Relaxed point defects in InBO3 (R-3c)

Each is one defect in a periodic cell, named by the atoms that it adds and removes. Nearby atoms may have rearranged, and its site needn't be the most stable one. Unless it was free, the lattice is the bulk crystal's, which may come from another functional.

One interstitial In atom (B16In17O48, charge +4, atomic moments summing to 0.9 μB), loosely relaxed in r2SCAN:
81
Lattice="-4.8408 -8.3846 0 -9.6816 0 0 -4.8408 -2.7949 -10.3415" pbc="T T T"
In -14.534 -11.162 -10.308
In -16.934 -7.074 -10.316
In -12.142 -7.022 -10.334
O -6.666 -2.589 -9.22
B -12.129 -9.759 -9.092
O -8.977 -6.752 -9.081
B -9.699 -5.581 -9.079
O -6.236 -5.636 -9.057
O -9.051 -4.378 -9.07
O -13.511 -9.76 -9.044
O -11.43 -8.575 -9.034
O -13.859 -6.83 -9.035
B -14.557 -5.661 -9.03
O -11.071 -5.652 -9.028
O -13.821 -4.459 -9.021
O -11.464 -2.665 -8.999
B -17.022 -9.916 -8.871
O -16.468 -8.683 -8.939
O -8.803 -10.066 -8.642
In -7.3 -4.179 -7.887
In -14.574 -8.415 -7.805
In -9.78 -8.111 -7.743
In -11.965 -4.28 -7.698
B -4.461 -2.341 -7.396
O -5.224 -3.637 -7.306
O -10.251 -9.875 -6.639
O -12.938 -2.637 -6.566
O -15.597 -7.011 -6.507
B -7.302 -6.943 -6.481
O -7.932 -5.724 -6.481
O -15.064 -9.978 -6.434
O -12.889 -8.068 -6.401
O -8.014 -8.115 -6.422
B -12.179 -6.893 -6.392
O -10.812 -6.863 -6.401
O -12.883 -5.698 -6.358
O -10.273 -3.992 -6.414
B -9.576 -2.815 -6.437
O -8.184 -2.81 -6.446
In -16.745 -9.659 -5.187
In -12.285 -9.659 -5.173
In -4.821 -2.983 -5.172
In -9.649 -5.603 -5.1
In -14.514 -6.032 -5.022
O -6.532 -3.039 -3.988
O -11.075 -8.465 -3.892
B -9.706 -8.461 -3.902
O -8.999 -7.292 -3.87
O -6.552 -5.444 -3.94
B -7.25 -4.265 -3.91
O -3.848 -4.293 -3.874
B -12.093 -4.24 -3.867
O -11.472 -3.028 -3.908
O -4.176 -1.325 -3.932
O -6.18 -8.341 -3.834
O -11.416 -5.422 -3.808
O -8.602 -4.236 -3.816
O -9.049 -1.326 -3.791
B -14.502 -8.497 -3.705
O -13.731 -7.359 -3.69
In -12.04 -7.026 -2.467
In -7.319 -7.029 -2.53
In -9.731 -2.904 -2.529
In -4.862 -2.78 -2.247
O -8.034 -8.686 -1.361
O -5.578 -6.822 -1.291
B -9.677 -5.622 -1.255
O -8.309 -5.613 -1.291
B -4.872 -5.648 -1.265
O -5.584 -4.459 -1.286
O -10.753 -1.431 -1.349
B -2.441 -1.448 -1.308
O -12.842 -8.596 -1.201
O -10.36 -6.813 -1.231
O -13.182 -5.659 -1.205
O -10.383 -4.445 -1.238
O -3.072 -2.673 -1.241
O -7.983 -2.613 -1.246
B -7.33 -1.408 -1.216
O -5.95 -1.362 -1.223
In -0.096 -0.061 -0.072

One interstitial In atom (B16In17O48, charge +2, atomic moments summing to 0.8 μB), loosely relaxed in r2SCAN:
81
Lattice="-4.8408 -8.3846 0 -9.6816 0 0 -4.8408 -2.7949 -10.3415" pbc="T T T"
In -14.546 -11.159 -10.291
In -16.918 -7.061 -10.289
In -12.138 -6.984 -10.332
O -13.695 -4.531 -9.32
O -6.671 -2.575 -9.263
O -13.516 -9.758 -9.053
B -12.131 -9.752 -9.119
O -11.439 -8.565 -9.051
B -14.492 -5.633 -9.133
O -6.186 -5.604 -9.097
O -13.854 -6.855 -9.048
O -8.943 -6.734 -9.019
O -11.039 -5.639 -9.013
B -9.669 -5.561 -9.038
O -9.013 -4.362 -9.043
O -11.497 -2.652 -9.01
O -16.479 -8.68 -8.92
B -17.057 -9.904 -8.849
O -8.826 -10.055 -8.614
In -7.226 -4.164 -7.862
In -14.563 -8.419 -7.797
In -12.089 -4.277 -7.752
In -9.792 -8.132 -7.735
O -5.239 -3.646 -7.314
B -4.567 -2.37 -7.329
O -10.283 -9.828 -6.586
O -15.116 -9.997 -6.458
O -15.617 -7.067 -6.525
B -7.312 -6.964 -6.482
O -10.325 -4.008 -6.455
B -9.623 -2.832 -6.461
O -8.23 -2.825 -6.457
O -12.984 -2.653 -6.534
O -12.86 -8.104 -6.434
O -8.042 -8.115 -6.417
B -12.169 -6.916 -6.409
O -10.8 -6.89 -6.37
O -12.868 -5.736 -6.421
O -7.902 -5.722 -6.447
In -16.815 -9.682 -5.19
In -12.209 -9.699 -5.222
In -4.87 -3.239 -5.195
In -14.608 -5.946 -5.081
In -9.659 -5.592 -5.117
O -4.218 -1.362 -3.973
O -11.085 -8.467 -3.879
B -9.713 -8.489 -3.917
O -6.188 -8.345 -3.865
O -9.005 -7.315 -3.874
O -11.397 -2.992 -3.896
O -6.562 -3.039 -3.908
O -9.02 -1.274 -3.856
B -14.5 -8.459 -3.784
O -13.763 -7.295 -3.767
O -11.394 -5.387 -3.79
O -6.617 -5.441 -3.751
B -7.29 -4.256 -3.813
B -12.053 -4.183 -3.755
O -8.649 -4.215 -3.827
O -3.761 -4.192 -3.591
In -12.063 -7.008 -2.51
In -7.32 -7.05 -2.509
In -9.704 -2.841 -2.547
In -4.836 -2.79 -2.263
O -8.047 -8.681 -1.355
O -7.895 -2.646 -1.395
O -10.755 -1.398 -1.37
O -12.829 -8.619 -1.293
O -5.555 -6.836 -1.266
B -9.684 -5.606 -1.253
O -8.317 -5.613 -1.264
B -7.296 -1.417 -1.285
B -2.438 -1.436 -1.287
O -10.379 -6.794 -1.23
B -4.854 -5.66 -1.209
O -5.532 -4.456 -1.196
O -10.377 -4.418 -1.248
O -3.073 -2.648 -1.179
O -5.916 -1.366 -1.209
O -13.161 -5.699 -1.132
In -9.728 -0.086 -0.046

O in place of one B atom (B15In16O49, charge +1), loosely relaxed in r2SCAN:
80
Lattice="-4.8408 -8.3846 0 -9.6816 0 0 -4.8408 -2.7949 -10.3415" pbc="T T T"
In -14.518 -2.794 -10.333
O -13.475 -9.775 -9.051
O -16.247 -8.594 -9.054
O -13.838 -6.784 -9.053
O -8.945 -6.75 -9.097
O -11.049 -5.646 -9.096
B -9.679 -5.59 -9.118
O -9.042 -4.375 -9.098
B -16.93 -9.788 -9.036
B -12.099 -9.769 -9.037
O -8.627 -9.8 -9.002
O -11.408 -8.577 -9.05
B -14.531 -5.594 -9.037
O -6.227 -5.592 -9.047
O -13.851 -4.395 -9.005
O -11.402 -2.599 -9.047
O -6.558 -2.574 -9.004
In -9.636 -8.309 -7.832
In -12.054 -4.267 -7.834
In -7.347 -4.193 -7.83
In -14.521 -8.385 -7.749
O -4.836 -2.797 -6.891
O -15.261 -9.984 -6.456
O -12.764 -8.223 -6.453
O -7.923 -8.157 -6.475
B -12.086 -7.022 -6.465
O -10.705 -7.012 -6.479
B -7.233 -6.958 -6.466
O -15.536 -6.942 -6.458
O -12.781 -5.824 -6.478
O -7.934 -5.767 -6.478
O -10.401 -3.988 -6.475
B -9.718 -2.788 -6.466
O -8.335 -2.787 -6.478
O -10.234 -9.932 -6.394
O -5.634 -3.892 -6.395
O -13.18 -2.938 -6.399
In -9.677 -5.588 -5.171
In -7.268 -9.722 -5.122
In -14.464 -5.609 -5.121
In -7.303 -1.437 -5.123
B -14.519 -8.383 -3.858
O -11.058 -8.389 -3.907
B -9.681 -8.382 -3.883
O -6.21 -8.359 -3.861
O -13.811 -7.206 -3.864
O -8.989 -7.192 -3.89
O -11.411 -5.385 -3.889
O -6.563 -5.385 -3.909
B -12.096 -4.19 -3.884
O -8.635 -4.191 -3.888
B -7.258 -4.194 -3.884
O -3.792 -4.197 -3.858
O -11.413 -2.993 -3.911
O -6.576 -2.998 -3.861
O -9.011 -1.201 -3.863
O -4.144 -1.187 -3.857
In -12.095 -6.991 -2.583
In -7.255 -6.979 -2.585
In -9.684 -2.795 -2.586
In -4.839 -2.796 -2.579
O -12.79 -8.585 -1.283
O -7.938 -8.58 -1.284
O -10.372 -6.777 -1.314
O -5.529 -6.786 -1.281
O -13.14 -5.602 -1.286
B -9.679 -5.59 -1.321
O -8.305 -5.597 -1.318
B -4.836 -5.595 -1.291
O -10.361 -4.396 -1.318
O -5.528 -4.404 -1.301
O -7.96 -2.586 -1.283
O -3.101 -2.587 -1.298
O -10.718 -1.398 -1.284
B -7.264 -1.398 -1.291
O -5.887 -1.394 -1.302
B -2.414 -1.393 -1.291
In -9.688 -8.352 -0.036
In -12.067 -4.203 -0.038
In -7.283 -4.215 -0.04

O in place of one B atom (B15In16O49, charge -1), loosely relaxed in r2SCAN:
80
Lattice="-4.8408 -8.3846 0 -9.6816 0 0 -4.8408 -2.7949 -10.3415" pbc="T T T"
In -12.093 -7.006 -10.326
In -4.865 -2.834 -10.329
B -16.933 -9.777 -9.094
O -13.478 -9.765 -9.074
O -8.626 -9.773 -9.119
O -16.248 -8.578 -9.081
O -8.991 -6.792 -9.132
B -9.664 -5.591 -9.076
O -8.977 -4.403 -9.056
O -11.395 -2.583 -9.092
B -12.101 -9.794 -9.015
O -11.413 -8.598 -9.022
O -13.845 -6.783 -9.043
B -14.533 -5.591 -9.016
O -11.044 -5.598 -9.044
O -6.226 -5.568 -9.015
O -13.852 -4.392 -8.977
O -6.574 -2.605 -8.974
In -9.637 -8.352 -7.808
In -12.08 -4.196 -7.789
In -14.531 -8.391 -7.744
In -7.289 -4.197 -7.646
O -8.129 -5.953 -6.673
O -8.369 -2.651 -6.58
O -13.012 -2.622 -6.583
O -15.294 -9.954 -6.463
O -7.939 -8.258 -6.472
O -15.612 -6.972 -6.502
B -12.144 -6.981 -6.458
O -10.769 -6.978 -6.489
B -7.309 -7.04 -6.534
O -12.847 -5.777 -6.465
O -10.382 -3.955 -6.499
O -4.754 -2.8 -6.493
B -9.729 -2.737 -6.497
O -10.261 -9.889 -6.436
O -12.81 -8.184 -6.436
O -6.47 -4.255 -5.689
In -9.684 -5.604 -5.215
In -7.215 -1.452 -5.154
In -4.891 -5.589 -5.133
In -2.421 -1.372 -5.072
B -7.073 -4.205 -4.29
O -8.548 -4.202 -4.133
B -14.499 -8.388 -3.87
O -11.036 -8.362 -3.889
B -9.661 -8.373 -3.864
O -13.805 -7.201 -3.881
O -8.963 -7.186 -3.888
O -11.394 -5.391 -3.892
B -12.065 -4.187 -3.893
O -3.756 -4.153 -3.935
O -11.349 -3.01 -3.869
O -8.979 -1.198 -3.897
O -6.193 -8.367 -3.848
O -4.135 -1.181 -3.816
O -6.449 -5.373 -3.662
O -6.621 -2.908 -3.735
In -9.528 -2.886 -2.674
In -12.086 -6.993 -2.597
In -7.239 -6.947 -2.564
In -4.865 -2.834 -2.594
O -12.788 -8.592 -1.297
O -7.882 -8.582 -1.286
O -10.357 -6.792 -1.299
O -13.12 -5.577 -1.334
B -9.677 -5.597 -1.293
O -8.305 -5.585 -1.271
B -4.816 -5.593 -1.262
O -10.356 -4.4 -1.332
O -3.104 -2.581 -1.319
O -10.68 -1.449 -1.314
B -7.25 -1.396 -1.268
O -5.875 -1.4 -1.268
B -2.373 -1.411 -1.32
O -5.505 -6.784 -1.235
O -5.488 -4.393 -1.21
O -7.956 -2.583 -1.214
In -12.076 -4.158 -0.037
In -4.791 -0.012 -0.019

O in place of one B atom (B15In16O49, charge -3), loosely relaxed in r2SCAN:
80
Lattice="-4.8408 -8.3846 0 -9.6816 0 0 -4.8408 -2.7949 -10.3415" pbc="T T T"
O -13.473 -9.745 -9.133
O -16.241 -8.609 -9.12
O -13.878 -6.809 -9.121
O -9.031 -6.819 -9.093
B -14.551 -5.599 -9.088
O -11.071 -5.582 -9.105
B -9.69 -5.608 -9.092
O -13.853 -4.42 -9.106
O -8.982 -4.423 -9.103
B -16.954 -9.786 -9.037
B -12.098 -9.782 -9.023
O -8.651 -9.804 -8.962
O -11.393 -8.599 -9.025
O -6.245 -5.58 -9.025
O -11.43 -2.6 -9.036
O -6.551 -2.584 -8.923
In -14.521 -8.38 -7.734
In -12.132 -4.244 -7.75
In -7.339 -4.198 -7.66
In -9.666 -8.383 -7.634
O -8.071 -5.971 -6.676
O -10.225 -3.977 -6.687
O -8.345 -2.553 -6.664
O -7.751 -8.293 -6.616
B -7.216 -7.031 -6.57
O -10.79 -6.844 -6.641
O -12.913 -5.903 -6.587
B -9.701 -2.711 -6.582
O -15.312 -9.959 -6.501
O -12.737 -8.262 -6.529
B -12.144 -7.024 -6.55
O -15.531 -6.89 -6.522
O -4.066 -3.521 -6.442
O -10.031 -9.232 -5.726
O -6.516 -4.039 -5.712
O -12.477 -3.326 -5.681
In -9.704 -5.575 -5.266
In -4.86 -5.361 -5.22
In -7.157 -1.491 -5.157
In -7.325 -9.719 -5.051
B -9.776 -8.539 -4.298
B -7.129 -4.168 -4.296
O -9.003 -7.278 -4.209
O -8.605 -4.152 -4.164
O -11.459 -5.313 -4.077
B -12.165 -4.065 -4.065
O -13.83 -7.137 -3.963
B -14.494 -8.333 -3.932
O -6.193 -8.34 -3.889
O -8.988 -1.156 -3.943
O -11.12 -8.405 -3.794
O -6.539 -5.405 -3.806
O -3.83 -4.239 -3.68
O -11.403 -2.93 -3.703
O -6.676 -2.927 -3.65
O -4.073 -1.152 -3.658
In -7.377 -6.982 -2.721
In -12.096 -6.921 -2.71
In -9.566 -2.837 -2.7
In -4.88 -2.771 -2.576
O -8.325 -5.564 -1.357
O -12.807 -8.549 -1.296
O -10.369 -6.776 -1.345
O -5.577 -6.786 -1.288
O -13.15 -5.653 -1.262
B -9.701 -5.577 -1.327
B -4.853 -5.617 -1.283
O -10.387 -4.389 -1.332
O -10.707 -1.416 -1.294
B -7.299 -1.367 -1.268
B -2.398 -1.377 -1.279
O -7.891 -8.534 -1.244
O -5.498 -4.403 -1.227
O -8.004 -2.559 -1.239
O -3.138 -2.537 -1.221
O -5.926 -1.405 -1.212
In -9.682 -8.385 -0.034
In -4.868 -8.374 -0.011
In -7.261 -4.21 -0.032
In -2.445 -4.18 -0.035

O in place of one B atom (B15In16O49, charge -5), loosely relaxed in r2SCAN:
80
Lattice="-4.8408 -8.3846 0 -9.6816 0 0 -4.8408 -2.7949 -10.3415" pbc="T T T"
In -17.014 -7.162 -10.272
In -12.084 -6.975 -10.317
In -9.783 -2.809 -10.315
O -8.753 -9.581 -9.362
O -11.542 -2.686 -9.212
O -13.514 -9.76 -9.07
B -12.136 -9.763 -9.062
O -13.881 -6.83 -9.15
O -6.245 -5.653 -9.113
B -14.554 -5.62 -9.122
O -11.068 -5.535 -9.069
O -13.873 -4.429 -9.119
O -6.594 -2.561 -9.075
O -11.434 -8.582 -9.017
O -9.019 -6.783 -8.968
B -9.694 -5.576 -9.005
O -8.97 -4.395 -9.025
O -16.311 -8.657 -8.874
B -17.125 -9.906 -8.717
In -14.568 -8.351 -7.694
In -7.161 -4.192 -7.741
In -9.578 -8.52 -7.635
In -12.227 -4.065 -7.618
O -17.593 -10.338 -7.394
O -10.759 -6.89 -6.658
O -12.917 -5.923 -6.738
B -12.121 -7.021 -6.632
O -10.231 -3.96 -6.584
O -12.736 -8.259 -6.547
O -15.508 -6.862 -6.459
O -7.946 -5.731 -6.451
O -5.617 -3.883 -6.486
B -9.601 -2.753 -6.474
O -8.224 -2.73 -6.484
O -15.127 -9.96 -6.377
O -7.848 -8.063 -6.384
B -7.198 -6.888 -6.413
O -10.066 -9.236 -5.687
O -12.654 -3.69 -5.529
In -9.733 -5.599 -5.26
In -2.588 -1.554 -5.297
In -4.807 -5.29 -5.248
In -7.196 -1.448 -5.145
B -9.786 -8.58 -4.279
B -12.244 -4.093 -4.184
O -9.1 -7.274 -4.112
O -11.474 -5.367 -4.068
B -14.555 -8.377 -3.96
O -13.876 -7.18 -4.012
O -6.248 -8.43 -3.941
O -6.65 -5.431 -3.855
O -8.695 -4.207 -3.883
O -9.005 -1.187 -3.895
B -7.313 -4.237 -3.84
O -6.626 -3.046 -3.775
O -11.136 -8.487 -3.737
O -11.494 -2.938 -3.697
O -4.053 -1.194 -3.689
O -3.875 -4.359 -3.536
In -7.415 -7.117 -2.732
In -12.128 -6.933 -2.729
In -9.764 -2.786 -2.61
In -4.807 -2.791 -2.549
O -12.836 -8.613 -1.4
O -5.607 -6.811 -1.418
O -10.39 -6.795 -1.339
O -13.182 -5.667 -1.327
B -9.701 -5.607 -1.309
O -8.322 -5.612 -1.34
B -4.884 -5.643 -1.342
O -10.407 -4.429 -1.267
O -8.012 -2.611 -1.306
O -5.937 -1.459 -1.265
O -10.767 -1.39 -1.25
B -7.31 -1.413 -1.332
O -7.994 -8.603 -1.218
O -5.532 -4.428 -1.225
B -2.463 -1.423 -1.199
O -3.14 -2.611 -1.125
In -14.512 -8.348 -0.044

O in place of one B atom (B15In16O49, charge -2, atomic moments summing to 0.9 μB), loosely relaxed in r2SCAN:
80
Lattice="-4.8408 -8.3846 0 -9.6816 0 0 -4.8408 -2.7949 -10.3415" pbc="T T T"
In -9.645 -2.834 -10.34
B -16.934 -9.772 -9.083
O -13.464 -9.769 -9.083
O -8.625 -9.745 -9.1
O -16.207 -8.598 -9.121
O -13.825 -6.822 -9.081
O -8.995 -6.846 -9.078
B -14.502 -5.617 -9.072
O -11.023 -5.618 -9.126
B -9.64 -5.635 -9.071
O -13.791 -4.441 -9.093
B -12.092 -9.806 -9.004
O -11.393 -8.619 -8.976
O -6.197 -5.584 -9.032
O -8.956 -4.438 -9.025
O -11.399 -2.583 -9.04
O -6.562 -2.616 -8.954
In -12.035 -4.269 -7.831
In -14.526 -8.399 -7.741
In -9.691 -8.413 -7.63
In -7.251 -4.209 -7.629
O -4.629 -2.675 -7.109
O -10.837 -6.768 -6.657
O -7.784 -8.295 -6.636
B -7.237 -7.042 -6.576
O -8.067 -5.958 -6.646
O -8.343 -2.611 -6.582
O -12.803 -8.146 -6.463
O -15.546 -6.937 -6.523
B -12.187 -6.919 -6.516
O -12.933 -5.743 -6.5
O -10.351 -3.938 -6.519
O -13.117 -2.867 -6.518
B -9.71 -2.716 -6.489
O -15.294 -9.947 -6.439
O -10.097 -9.087 -5.651
O -6.356 -4.11 -5.705
In -9.686 -5.604 -5.226
In -4.895 -5.57 -5.106
In -7.192 -1.413 -5.108
In -2.507 -1.383 -5.098
B -9.781 -8.542 -4.255
B -7.078 -4.174 -4.286
O -8.555 -4.16 -4.182
O -9.009 -7.283 -4.135
B -14.521 -8.386 -3.89
O -6.214 -8.377 -3.9
O -13.822 -7.203 -3.882
O -11.409 -5.399 -3.896
B -12.08 -4.196 -3.887
O -3.771 -4.167 -3.884
O -11.361 -3.021 -3.908
O -9.004 -1.199 -3.91
O -11.1 -8.474 -3.662
O -6.518 -5.404 -3.736
O -6.645 -2.925 -3.681
O -4.042 -1.188 -3.676
In -7.368 -7.017 -2.686
In -9.542 -2.879 -2.701
In -12.08 -7.025 -2.58
In -4.871 -2.78 -2.573
O -10.345 -6.792 -1.262
O -5.56 -6.799 -1.273
O -13.134 -5.621 -1.321
B -9.679 -5.597 -1.295
O -8.303 -5.588 -1.329
B -4.838 -5.63 -1.291
O -10.366 -4.404 -1.343
O -3.1 -2.584 -1.269
O -10.68 -1.448 -1.338
B -2.371 -1.412 -1.298
O -12.798 -8.614 -1.247
O -7.869 -8.577 -1.225
O -5.479 -4.412 -1.237
O -7.971 -2.615 -1.24
B -7.271 -1.423 -1.235
O -5.898 -1.447 -1.175
In -12.102 -4.19 -0.019
In -7.229 -4.247 -0.023
In -0.023 -0.019 -0.002

O in place of one B atom (B15In16O49, charge -4, atomic moments summing to 0.9 μB), loosely relaxed in r2SCAN:
80
Lattice="-4.8408 -8.3846 0 -9.6816 0 0 -4.8408 -2.7949 -10.3415" pbc="T T T"
In -17.019 -7.165 -10.273
In -12.089 -6.977 -10.328
In -9.776 -2.806 -10.322
O -8.744 -9.579 -9.358
O -11.537 -2.682 -9.221
O -13.503 -9.772 -9.069
B -12.127 -9.758 -9.052
O -13.876 -6.816 -9.145
O -6.251 -5.652 -9.092
B -14.558 -5.616 -9.106
O -11.071 -5.536 -9.071
O -13.899 -4.411 -9.078
O -11.434 -8.574 -9.024
O -9.022 -6.78 -8.975
B -9.696 -5.574 -9.008
O -8.98 -4.387 -9.018
O -6.567 -2.55 -9.036
O -16.308 -8.655 -8.878
B -17.117 -9.903 -8.716
In -7.159 -4.181 -7.768
In -14.554 -8.363 -7.721
In -12.203 -4.086 -7.673
In -9.602 -8.513 -7.649
O -17.57 -10.351 -7.385
O -10.759 -6.876 -6.66
O -12.915 -5.903 -6.713
B -12.119 -7.008 -6.625
O -12.74 -8.244 -6.545
O -15.509 -6.889 -6.469
O -10.263 -3.95 -6.543
B -9.599 -2.754 -6.459
O -8.215 -2.758 -6.474
O -15.103 -9.951 -6.369
O -7.876 -8.038 -6.41
B -7.199 -6.881 -6.435
O -7.906 -5.695 -6.449
O -5.609 -3.936 -6.387
O -10.082 -9.239 -5.703
O -12.657 -3.67 -5.537
In -9.723 -5.609 -5.252
In -2.574 -1.501 -5.304
In -4.82 -5.443 -5.201
In -7.212 -1.429 -5.139
B -9.788 -8.583 -4.293
B -12.222 -4.097 -4.185
O -9.094 -7.281 -4.121
O -11.487 -5.371 -4.076
O -13.869 -7.202 -3.992
B -14.563 -8.395 -3.946
O -6.254 -8.422 -3.944
O -6.647 -5.438 -3.855
O -8.696 -4.218 -3.874
O -9.016 -1.201 -3.884
B -7.314 -4.239 -3.839
O -6.631 -3.048 -3.787
O -11.131 -8.49 -3.738
O -11.477 -2.943 -3.732
O -4.051 -1.201 -3.712
O -3.884 -4.329 -3.606
In -7.43 -7.116 -2.721
In -12.106 -6.945 -2.71
In -9.762 -2.799 -2.597
In -4.823 -2.773 -2.557
O -12.838 -8.607 -1.398
O -5.614 -6.806 -1.414
O -13.19 -5.641 -1.37
B -4.894 -5.636 -1.358
O -10.386 -6.795 -1.339
B -9.702 -5.604 -1.306
O -8.325 -5.606 -1.337
O -10.415 -4.429 -1.265
O -8.017 -2.603 -1.293
O -5.941 -1.453 -1.265
B -7.314 -1.408 -1.327
O -7.989 -8.606 -1.215
O -5.541 -4.419 -1.25
O -10.766 -1.394 -1.248
B -2.463 -1.429 -1.204
O -3.141 -2.618 -1.145
In -14.51 -8.341 -0.049

O in place of one In atom (B16In15O49, charge +1, atomic moments summing to 3.5 μB), loosely relaxed in r2SCAN:
80
Lattice="-4.8408 -8.3846 0 -9.6816 0 0 -4.8408 -2.7949 -10.3415" pbc="T T T"
O -13.492 -9.758 -9.076
O -16.245 -8.614 -9.056
O -11.408 -8.576 -9.052
O -13.874 -6.825 -9.08
O -6.248 -5.579 -9.072
O -8.996 -4.388 -9.065
B -16.952 -9.813 -9.019
O -8.617 -9.75 -8.963
B -12.109 -9.741 -9.041
O -8.992 -6.778 -9.04
B -14.566 -5.632 -9.035
O -11.066 -5.586 -9.037
B -9.686 -5.586 -9.047
O -13.81 -4.509 -8.968
O -11.422 -2.612 -9.015
O -6.676 -2.575 -8.959
In -14.539 -8.403 -7.704
In -9.682 -8.392 -7.731
In -12.093 -4.196 -7.709
In -7.283 -4.219 -7.708
O -12.786 -8.208 -6.488
O -15.567 -6.985 -6.472
B -12.1 -7.014 -6.473
O -10.726 -7.015 -6.471
B -7.262 -6.997 -6.451
O -12.784 -5.822 -6.464
O -7.961 -5.811 -6.466
O -5.524 -4.003 -6.471
O -8.316 -2.79 -6.451
B -4.841 -2.806 -6.458
O -15.229 -10.002 -6.442
O -10.371 -9.998 -6.449
O -7.941 -8.19 -6.428
O -10.37 -4 -6.445
O -13.145 -2.811 -6.431
B -9.688 -2.806 -6.441
In -12.099 -9.772 -5.164
In -14.487 -5.598 -5.178
In -9.699 -5.629 -5.187
In -2.434 -1.407 -5.135
B -14.526 -8.403 -3.856
O -11.056 -8.385 -3.877
B -9.685 -8.386 -3.861
O -13.828 -7.221 -3.917
O -8.997 -7.193 -3.869
O -11.402 -5.385 -3.871
O -6.544 -5.382 -3.93
B -12.092 -4.194 -3.858
O -8.615 -4.234 -3.936
B -7.238 -4.204 -3.929
O -3.785 -4.195 -3.861
O -6.58 -2.998 -3.884
O -8.997 -1.219 -3.857
O -6.221 -8.422 -3.806
O -11.403 -2.999 -3.841
O -4.143 -1.188 -3.83
In -9.612 -2.896 -2.664
In -12.123 -6.977 -2.599
In -7.28 -6.935 -2.621
In -4.846 -2.801 -2.607
O -12.736 -8.603 -1.361
O -5.601 -6.692 -1.422
O -10.388 -6.768 -1.282
O -13.146 -5.599 -1.291
B -9.7 -5.575 -1.291
O -8.325 -5.56 -1.308
B -4.843 -5.585 -1.312
O -10.392 -4.374 -1.298
O -5.486 -4.35 -1.254
O -7.981 -2.602 -1.294
O -3.053 -2.553 -1.297
B -7.274 -1.422 -1.302
O -5.888 -1.436 -1.263
O -7.941 -8.527 -1.235
O -10.694 -1.395 -1.217
B -2.51 -1.333 -1.226
O -9.986 -0.383 -0.68
In -9.744 -8.373 0.001
In -7.242 -4.189 -0.018
In -2.449 -4.226 -0.004

O in place of one In atom (B16In15O49, charge -1), loosely relaxed in r2SCAN:
80
Lattice="-4.8408 -8.3846 0 -9.6816 0 0 -4.8408 -2.7949 -10.3415" pbc="T T T"
In -14.56 -11.142 -10.333
O -14.01 -4.468 -9.602
B -14.697 -5.648 -9.204
O -13.566 -9.694 -9.092
O -16.263 -8.604 -9.074
B -17.011 -9.789 -9.004
O -11.491 -8.516 -9.032
O -9.061 -6.768 -9.049
O -13.87 -6.705 -9.038
O -11.12 -5.562 -9.027
B -9.733 -5.571 -9.038
O -6.353 -5.637 -9.043
O -9.048 -4.378 -9.028
O -11.442 -2.601 -9.043
O -8.648 -9.808 -8.876
B -12.172 -9.732 -8.945
O -6.672 -2.456 -8.655
In -14.567 -8.37 -7.765
In -9.727 -8.445 -7.787
In -7.314 -4.155 -7.726
In -12.052 -4.135 -7.732
O -15.249 -9.98 -6.453
O -12.796 -8.165 -6.503
O -15.583 -6.984 -6.467
B -12.1 -6.979 -6.517
O -10.726 -6.984 -6.491
B -7.28 -6.985 -6.454
O -12.79 -5.776 -6.536
O -7.96 -5.783 -6.465
O -5.481 -4.013 -6.539
B -4.82 -2.807 -6.456
O -7.979 -8.161 -6.414
O -10.376 -3.982 -6.403
O -13.117 -2.831 -6.427
B -9.7 -2.778 -6.397
O -8.337 -2.783 -6.362
O -10.298 -9.985 -6.333
In -12.083 -9.749 -5.174
In -14.501 -5.586 -5.199
In -9.678 -5.628 -5.165
In -7.27 -9.769 -5.146
O -13.811 -7.223 -3.988
B -14.519 -8.398 -3.893
O -11.012 -8.357 -3.932
B -9.647 -8.381 -3.86
O -11.402 -5.393 -3.882
O -6.548 -5.392 -3.945
B -12.071 -4.19 -3.862
O -8.605 -4.221 -3.907
B -7.226 -4.201 -3.928
O -3.768 -4.182 -3.891
O -6.541 -3.006 -3.923
O -9.008 -1.221 -3.93
O -6.213 -8.421 -3.825
O -8.949 -7.191 -3.849
O -11.381 -2.995 -3.829
O -4.104 -1.183 -3.8
In -12.136 -7.013 -2.587
In -7.226 -6.974 -2.554
In -9.583 -2.824 -2.609
In -4.829 -2.815 -2.578
O -12.715 -8.672 -1.551
O -5.508 -6.769 -1.473
B -4.854 -5.623 -1.354
O -7.837 -2.653 -1.405
B -7.191 -1.408 -1.397
O -10.368 -6.766 -1.317
O -13.139 -5.58 -1.349
B -9.691 -5.572 -1.303
O -8.317 -5.561 -1.322
O -10.375 -4.37 -1.282
O -5.495 -4.378 -1.276
O -3.052 -2.581 -1.286
O -5.795 -1.439 -1.263
O -7.857 -8.569 -1.136
O -10.658 -1.536 -1.066
B -2.43 -1.391 -1.125
In -2.502 -4.267 -0.005
In -7.251 -4.191 -0.029
O -10.006 -0.743 -0.008
